Relaxed crystal structures

IrS2 (P-3m1), relaxed in rev-vdW-DF2:
{"group": "P-3m1", "cell": {"a": 3.525, "c": 4.811}, "sites": [["Ir", "1a", 0, 0, 0], ["S", "2d", "1/3", "2/3", 0.254]]}

AlS2 (P-3m1), relaxed in rev-vdW-DF2:
{"group": "P-3m1", "cell": {"a": 3.554, "c": 4.84}, "sites": [["Al", "1a", 0, 0, 0], ["S", "2d", "1/3", "2/3", 0.2619]]}

TaS2 (R3m), relaxed in rev-vdW-DF2:
{"group": "R3m", "cell": {"a": 3.34, "c": 53.359}, "sites": [["Ta", "3a", 0, 0, 0], ["Ta", "3a", 0, 0, 0.1112], ["Ta", "3a", 0, 0, 0.2216], ["S", "3a", 0, 0, 0.3044], ["S", "3a", 0, 0, 0.4155], ["S", "3a", 0, 0, 0.5258], ["S", "3a", 0, 0, 0.5842], ["S", "3a", 0, 0, 0.6957], ["S", "3a", 0, 0, 0.8068]]}

TaS2 (P21/m), relaxed in rev-vdW-DF2:
{"group": "P2_1/m", "cell": {"a": 11.613, "b": 3.357, "c": 5.946, "beta": 89.67}, "sites": [["Ta", "2e", 0.1144, 0.25, 0.0027], ["Ta", "2e", 0.6378, 0.25, -0.0003], ["S", "2e", 0.2879, 0.25, 0.2636], ["S", "2e", 0.4588, 0.25, 0.7567], ["S", "2e", 0.7953, 0.25, 0.2583], ["S", "2e", 0.9582, 0.25, 0.7282]]}

CuS2 (P-421m), relaxed in rev-vdW-DF2:
{"group": "P-42_1m", "cell": {"a": 5.456, "c": 3.652}, "sites": [["Cu", "2a", 0, 0, 0], ["S", "4e", 0.1331, 0.6331, 0.2146]]}
